Relaxed crystal structures

SnAsS (P-3m1), relaxed in r2SCAN+rVV10:
{"group": "P-3m1", "cell": {"a": 3.918, "c": 11.032}, "sites": [["As", "2c", 0, 0, 0.1044], ["Sn", "2d", "1/3", "2/3", 0.243], ["S", "2d", "1/3", "2/3", 0.6313]]}

KInSn4S10 (C2/m), relaxed in r2SCAN+rVV10:
{"group": "C2/m", "cell": {"a": 6.381, "b": 18.466, "c": 13.832, "beta": 98.54}, "sites": [["K", "4g", 0, 0.3886, 0], ["In", "4i", 0.4297, 0, 0.2839], ["Sn", "8j", 0.4323, 0.1986, 0.2858], ["Sn", "8j", 0.4299, 0.4005, 0.2838], ["S", "4i", 0.7337, 0, 0.172], ["S", "8j", 0.7304, 0.2006, 0.1772], ["S", "8j", 0.7253, 0.3966, 0.1753], ["S", "4i", 0.1221, 0, 0.3881], ["S", "8j", 0.1306, 0.2, 0.3888], ["S", "8j", 0.136, 0.3982, 0.3894]]}

KYSn4S10 (C2/m), relaxed in r2SCAN+rVV10:
{"group": "C2/m", "cell": {"a": 6.437, "b": 18.695, "c": 13.885, "beta": 98.66}, "sites": [["K", "4g", 0, 0.3895, 0], ["Y", "4i", 0.4296, 0, 0.2843], ["Sn", "8j", 0.4311, 0.1998, 0.2838], ["Sn", "8j", 0.4282, 0.3996, 0.2812], ["S", "4i", 0.7421, 0, 0.1685], ["S", "8j", 0.7272, 0.1999, 0.176], ["S", "8j", 0.7205, 0.3926, 0.1724], ["S", "4i", 0.1044, 0, 0.3867], ["S", "8j", 0.1306, 0.1994, 0.3855], ["S", "8j", 0.1412, 0.393, 0.3892]]}

CsYSn4S10 (P-1), relaxed in r2SCAN+rVV10:
{"group": "P-1", "cell": {"a": 6.444, "b": 9.889, "c": 14.659, "alpha": 81.45, "beta": 93.76, "gamma": 109.12}, "sites": [["Cs", "2i", 0.2842, 0.2187, 0.0025], ["Y", "2i", 0.2956, 0.1424, 0.3025], ["Sn", "2i", 0.4938, 0.5443, 0.2939], ["Sn", "2i", 0.0918, 0.7412, 0.294], ["Sn", "2i", 0.6918, 0.9441, 0.2928], ["Sn", "2i", 0.8929, 0.3423, 0.2933], ["S", "2i", 0.6389, 0.1654, 0.1895], ["S", "2i", 0.8197, 0.5631, 0.1922], ["S", "2i", 0.419, 0.7661, 0.192], ["S", "2i", 1.012, 0.9544, 0.1904], ["S", "2i", 0.2229, 0.377, 0.1913], ["S", "2i", 0.9366, 0.1209, 0.3959], ["S", "2i", 0.1637, 0.5203, 0.3909], ["S", "2i", 0.7666, 0.7254, 0.3908], ["S", "2i", 0.3662, 0.9032, 0.3951], ["S", "2i", 0.585, 0.341, 0.3956]]}

CsLaSn4S10 (P-1), relaxed in r2SCAN+rVV10:
{"group": "P-1", "cell": {"a": 6.481, "b": 10.107, "c": 14.564, "alpha": 104.75, "beta": 89.89, "gamma": 109.09}, "sites": [["Cs", "2i", 0.2636, 0.2202, 0.0066], ["La", "2i", 0.3266, 0.3301, 0.3585], ["Sn", "2i", 0.5094, 0.7171, 0.2976], ["Sn", "2i", 0.1044, 0.9013, 0.2893], ["Sn", "2i", 0.7065, 0.1064, 0.2893], ["Sn", "2i", 0.9132, 0.5094, 0.2979], ["S", "2i", 0.623, 0.274, 0.2001], ["S", "2i", 0.8108, 0.6584, 0.1919], ["S", "2i", 0.418, 0.8617, 0.1846], ["S", "2i", 0.0302, 0.0715, 0.1978], ["S", "2i", 0.2338, 0.4735, 0.2079], ["S", "2i", 0.9171, 0.3534, 0.4092], ["S", "2i", 0.1938, 0.7505, 0.3935], ["S", "2i", 0.8072, 0.9552, 0.3901], ["S", "2i", 0.4064, 0.0986, 0.4022], ["S", "2i", 0.6487, 0.6072, 0.4149]]}

CsYSn4S10 (P-1), relaxed in r2SCAN+rVV10:
{"group": "P-1", "cell": {"a": 6.448, "b": 9.898, "c": 14.91, "alpha": 103.68, "beta": 89.46, "gamma": 109.12}, "sites": [["Cs", "2i", 0.2827, 0.2204, 0.0029], ["Y", "2i", 0.3321, 0.3242, 0.3065], ["Sn", "2i", 0.5293, 0.7208, 0.2948], ["Sn", "2i", 0.1267, 0.9165, 0.2933], ["Sn", "2i", 0.7265, 0.1188, 0.2926], ["Sn", "2i", 0.9283, 0.5178, 0.2943], ["S", "2i", 0.6576, 0.2788, 0.1908], ["S", "2i", 0.8402, 0.6762, 0.1924], ["S", "2i", 0.441, 0.8795, 0.1914], ["S", "2i", 0.0355, 0.0695, 0.1908], ["S", "2i", 0.2451, 0.49, 0.1932], ["S", "2i", 0.9813, 0.3581, 0.3971], ["S", "2i", 0.2125, 0.756, 0.3914], ["S", "2i", 0.8161, 0.9601, 0.3906], ["S", "2i", 0.4143, 0.1376, 0.3959], ["S", "2i", 0.6361, 0.5803, 0.3977]]}

KSn4S8 (C2/m), relaxed in r2SCAN+rVV10:
{"group": "C2/m", "cell": {"a": 12.783, "b": 7.581, "c": 14.122, "beta": 109.69}, "sites": [["K", "4e", 0.25, 0.25, 0], ["Sn", "4i", 0.0392, 0, 0.1154], ["Sn", "4i", 0.5852, 0, 0.3025], ["Sn", "8j", 0.3456, 0.2313, 0.2983], ["S", "4i", 0.876, 0, 0.1648], ["S", "8j", 0.1411, 0.2772, 0.1621], ["S", "4i", 0.3856, 0, 0.1749], ["S", "4i", 0.2805, 0, 0.3848], ["S", "8j", 0.0453, 0.2413, 0.3858], ["S", "4i", 0.7946, 0, 0.3849]]}

CsAlSn4S10 (P-1), relaxed in r2SCAN+rVV10:
{"group": "P-1", "cell": {"a": 6.292, "b": 9.62, "c": 14.604, "alpha": 82.37, "beta": 94.41, "gamma": 109.11}, "sites": [["Cs", "2i", 0.2788, 0.2155, -0.0005], ["Al", "2i", 0.2844, 0.139, 0.2957], ["Sn", "2i", 0.4808, 0.5317, 0.2973], ["Sn", "2i", 0.0854, 0.7432, 0.2968], ["Sn", "2i", 0.6836, 0.9425, 0.2966], ["Sn", "2i", 0.8809, 0.3322, 0.2978], ["S", "2i", 0.5963, 0.1566, 0.1957], ["S", "2i", 0.8099, 0.5558, 0.1945], ["S", "2i", 0.4073, 0.7557, 0.1938], ["S", "2i", 0.0158, 0.9645, 0.1952], ["S", "2i", 0.2085, 0.3493, 0.1972], ["S", "2i", 0.9743, 0.119, 0.3925], ["S", "2i", 0.1566, 0.5207, 0.396], ["S", "2i", 0.7555, 0.7195, 0.3954], ["S", "2i", 0.3559, 0.9303, 0.3918], ["S", "2i", 0.5479, 0.31, 0.3929]]}

CsYSn4S10 (Cm), relaxed in r2SCAN+rVV10:
{"group": "Cm", "cell": {"a": 6.433, "b": 18.623, "c": 8.795, "beta": 103.06}, "sites": [["Cs", "2a", 0.1667, 0, 0.5], ["Y", "2a", 1.0199, 0, 0.9948], ["Sn", "4b", 0.022, 0.2016, 0.0039], ["Sn", "4b", 0.022, 0.3992, 0.0036], ["S", "2a", 0.4285, 0, 0.1762], ["S", "4b", 0.4043, 0.1989, 0.1729], ["S", "4b", 0.4018, 0.3938, 0.1747], ["S", "2a", 0.6108, 0, 0.8271], ["S", "4b", 0.6399, 0.199, 0.8351], ["S", "4b", 0.6444, 0.3917, 0.8281]]}
